Relaxed point defects in CaZnSn (P63mc)

Each is one defect in a periodic cell, named by the atoms that it adds and removes. Nearby atoms may have rearranged, and its site needn't be the most stable one. Unless it was free, the lattice is the bulk crystal's, which may come from another functional.

One Ca vacancy (Ca15Sn16Zn16), relaxed in r2SCAN:
47
Lattice="4.6433 8.0423 0 4.6433 -8.0423 0 0 0 -15.1552" pbc="T T T"
Ca 2.335 -4.014 -15.136
Ca 6.952 -4.014 -15.136
Ca 4.643 -0.015 -15.136
Zn 4.643 -5.5 -13.852
Zn 2.201 -1.271 -13.852
Zn 7.085 -1.271 -13.852
Zn 4.643 2.681 -13.682
Sn 4.643 -2.681 -13.101
Sn 2.322 1.341 -13.061
Sn 6.964 1.341 -13.061
Sn 4.643 5.361 -13.061
Ca 0 0 -11.47
Ca 2.336 -4.013 -11.412
Ca 6.95 -4.013 -11.412
Ca 4.643 -0.017 -11.412
Zn 4.643 -2.681 -9.981
Zn 2.323 1.341 -10.006
Zn 6.964 1.341 -10.006
Zn 4.643 5.36 -10.006
Sn 4.643 -5.366 -9.276
Sn 2.318 -1.338 -9.276
Sn 6.969 -1.338 -9.276
Sn 4.643 2.681 -9.271
Ca 0 0 -7.588
Ca 4.643 0.004 -7.589
Ca 2.325 4.019 -7.589
Ca 6.962 4.019 -7.589
Zn 4.643 -5.364 -6.144
Zn 2.319 -1.339 -6.144
Zn 6.967 -1.339 -6.144
Zn 4.643 2.681 -6.142
Sn 4.643 -2.681 -5.473
Sn 2.324 1.342 -5.442
Sn 6.962 1.342 -5.442
Sn 4.643 5.359 -5.442
Ca 2.353 -4.003 -3.736
Ca 6.933 -4.003 -3.736
Ca 0 0 -3.701
Ca 4.643 -0.036 -3.736
Zn 2.322 1.34 -2.296
Zn 6.965 1.34 -2.296
Zn 4.643 5.361 -2.296
Zn 4.643 -2.681 -2.2
Sn 4.643 -5.437 -1.578
Sn 2.256 -1.302 -1.578
Sn 7.031 -1.302 -1.578
Sn 4.643 2.681 -1.65

One Zn vacancy (Ca16Sn16Zn15), relaxed in r2SCAN:
47
Lattice="4.6433 8.0423 0 4.6433 -8.0423 0 0 0 -15.1552" pbc="T T T"
Ca 4.643 0 -15.088
Ca 4.643 -7.811 -15.041
Ca 2.522 -4.137 -15.041
Ca 6.764 -4.137 -15.041
Zn 2.339 -1.331 -13.666
Zn 6.948 -1.331 -13.666
Zn 4.643 2.661 -13.666
Sn 4.643 -2.691 -12.998
Sn 2.313 1.346 -12.998
Sn 6.974 1.346 -12.998
Sn 4.643 5.362 -13.042
Ca 4.643 -8.037 -11.367
Ca 2.326 -4.024 -11.367
Ca 6.961 -4.024 -11.367
Ca 4.643 0 -11.368
Zn 4.643 -2.676 -9.968
Zn 2.326 1.338 -9.968
Zn 6.961 1.338 -9.968
Zn 4.643 5.362 -9.958
Sn 4.643 -5.362 -9.241
Sn 2.319 -1.342 -9.236
Sn 6.967 -1.342 -9.236
Sn 4.643 2.683 -9.236
Ca 4.643 -8.032 -7.57
Ca 2.33 -4.026 -7.57
Ca 6.956 -4.026 -7.57
Ca 4.643 0 -7.581
Zn 2.323 -1.34 -6.166
Zn 6.963 -1.34 -6.166
Zn 4.643 2.679 -6.166
Zn 4.643 -5.362 -6.12
Sn 4.643 -2.668 -5.454
Sn 2.333 1.334 -5.454
Sn 6.953 1.334 -5.454
Sn 4.643 5.362 -5.46
Ca 4.643 0 -3.752
Ca 2.339 4.031 -3.766
Ca 6.947 4.031 -3.766
Ca 4.643 8.022 -3.766
Zn 4.643 -2.67 -2.332
Zn 2.331 1.335 -2.332
Zn 6.956 1.335 -2.332
Zn 4.643 5.362 -2.262
Sn 4.643 -5.362 -1.853
Sn 2.302 -1.352 -1.588
Sn 6.984 -1.352 -1.588
Sn 4.643 2.703 -1.588

One Sn vacancy (Ca16Sn15Zn16), relaxed in r2SCAN:
47
Lattice="4.6433 8.0423 0 4.6433 -8.0423 0 0 0 -15.1552" pbc="T T T"
Zn 4.643 -5.362 -13.764
Zn 2.321 -1.341 -13.699
Zn 6.966 -1.341 -13.699
Zn 4.643 2.682 -13.699
Sn 4.643 -2.688 -13.037
Sn 2.316 1.344 -13.037
Sn 6.971 1.344 -13.037
Sn 4.643 5.362 -13.011
Ca 4.643 0 -11.361
Ca 4.643 -8.007 -11.341
Ca 2.352 -4.039 -11.341
Ca 6.934 -4.039 -11.341
Zn 4.643 5.362 -9.925
Zn 4.643 -2.729 -9.843
Zn 2.28 1.365 -9.843
Zn 7.007 1.365 -9.843
Sn 2.31 -1.347 -9.237
Sn 6.977 -1.347 -9.237
Sn 4.643 2.695 -9.237
Ca 4.643 -7.811 -7.678
Ca 2.522 -4.137 -7.678
Ca 6.765 -4.137 -7.678
Ca 4.643 0 -7.594
Zn 2.271 -1.369 -6.273
Zn 7.015 -1.369 -6.273
Zn 4.643 2.739 -6.273
Zn 4.643 -5.362 -5.658
Sn 4.643 -2.661 -5.498
Sn 2.339 1.331 -5.498
Sn 6.948 1.331 -5.498
Sn 4.643 5.362 -5.534
Ca 4.643 0 -3.804
Ca 2.359 4.043 -3.821
Ca 6.928 4.043 -3.821
Ca 4.643 8 -3.821
Zn 4.643 -2.686 -2.353
Zn 2.318 1.343 -2.353
Zn 6.969 1.343 -2.353
Zn 4.643 5.362 -2.389
Sn 4.643 -5.362 -1.694
Sn 2.322 -1.34 -1.687
Sn 6.965 -1.34 -1.687
Sn 4.643 2.681 -1.687
Ca 4.643 0 -0.002
Ca 2.327 4.024 -0.01
Ca 6.96 4.024 -0.01
Ca 4.643 8.037 -0.01
